Relaxed point defects in Ba3Na6Zr26N39 (P3)

Each is one defect in a periodic cell, named by the atoms that it adds and removes. Nearby atoms may have rearranged, and its site needn't be the most stable one. Unless it was free, the lattice is the bulk crystal's, which may come from another functional.

One interstitial H atom (Ba3HN39Na6Zr26), relaxed in r2SCAN with the lattice free:
75
Lattice="11.8468 0 0 -17.7702 -10.2596 0 -17.7702 -10.2596 -8.8254" pbc="T T T"
Ba -22.895 -17.08 -8.822
Ba -15.17 -12.7 -8.822
Ba -9.316 -11.32 -8.822
H -17.768 -10.28 -7.785
N -27.784 -16.606 -6.896
N -19.128 -15.792 -6.896
N -12.314 -8.702 -6.896
N -21.434 -18.146 -6.786
N -24.579 -17.36 -6.77
N -22.311 -15.043 -6.801
N -13.697 -14.224 -6.801
N -16.823 -13.432 -6.786
N -20.078 -12.639 -6.77
N -11.372 -11.833 -6.801
N -14.57 -11.101 -6.77
N -17.768 -10.28 -6.765
N -9.123 -9.523 -6.786
Zr -29.615 -17.12 -5.909
Zr -18.667 -13.958 -5.91
Zr -14.133 -9.22 -5.91
Zr -8.657 -7.662 -5.91
Zr -20.934 -16.308 -5.827
Zr -24.154 -15.511 -5.841
Zr -15.482 -14.784 -5.827
Zr -21.891 -13.195 -5.841
Zr -13.181 -12.393 -5.841
Zr -10.964 -10.008 -5.827
Zr -16.372 -11.63 -5.746
Zr -7.788 -10.814 -5.746
Zr -5.45 -8.396 -5.746
N -17.321 -15.301 -4.425
N -20.498 -14.514 -4.412
N -23.691 -13.7 -4.394
N -15.034 -12.924 -4.415
N -18.218 -12.134 -4.426
N -9.577 -11.326 -4.415
N -12.736 -10.528 -4.412
N -15.937 -9.743 -4.426
N -7.302 -8.964 -4.426
N -10.493 -8.157 -4.425
N -1.796 -7.382 -4.425
N -4.998 -6.591 -4.415
N -8.223 -5.798 -4.412
Zr -16.882 -13.452 -2.992
Zr -20.024 -12.685 -3.015
Zr -11.389 -11.865 -2.952
Zr -14.557 -11.031 -3.015
Zr -9.111 -9.461 -2.992
Zr -12.287 -8.692 -2.958
Zr -3.617 -7.927 -2.992
Zr -6.876 -7.124 -3.015
Zr -10.037 -6.328 -2.958
Zr -1.363 -5.561 -2.958
Zr -4.559 -4.753 -2.952
Zr 4.108 -3.963 -2.952
Zr -17.768 -10.28 -2.875
N -16.374 -11.62 -2.095
N -7.778 -10.817 -2.095
N -5.457 -8.403 -2.095
N -13.24 -12.359 -2.027
N -10.914 -10.024 -1.955
N -14.089 -9.215 -2.017
N -8.683 -7.626 -2.017
N -3.203 -6.084 -1.955
N -6.385 -5.32 -2.027
N 2.277 -4.473 -1.955
N -0.915 -3.739 -2.017
N -4.062 -2.903 -2.027
N -11.844 -6.86 -1.943
Na -10.394 -8.07 -0.031
Na -1.77 -7.511 -0.031
Na -8.25 -5.792 -0.013
Na 0.325 -4.999 -0.031
Na -2.72 -4.282 -0.013
Na 5.054 -0.248 -0.013
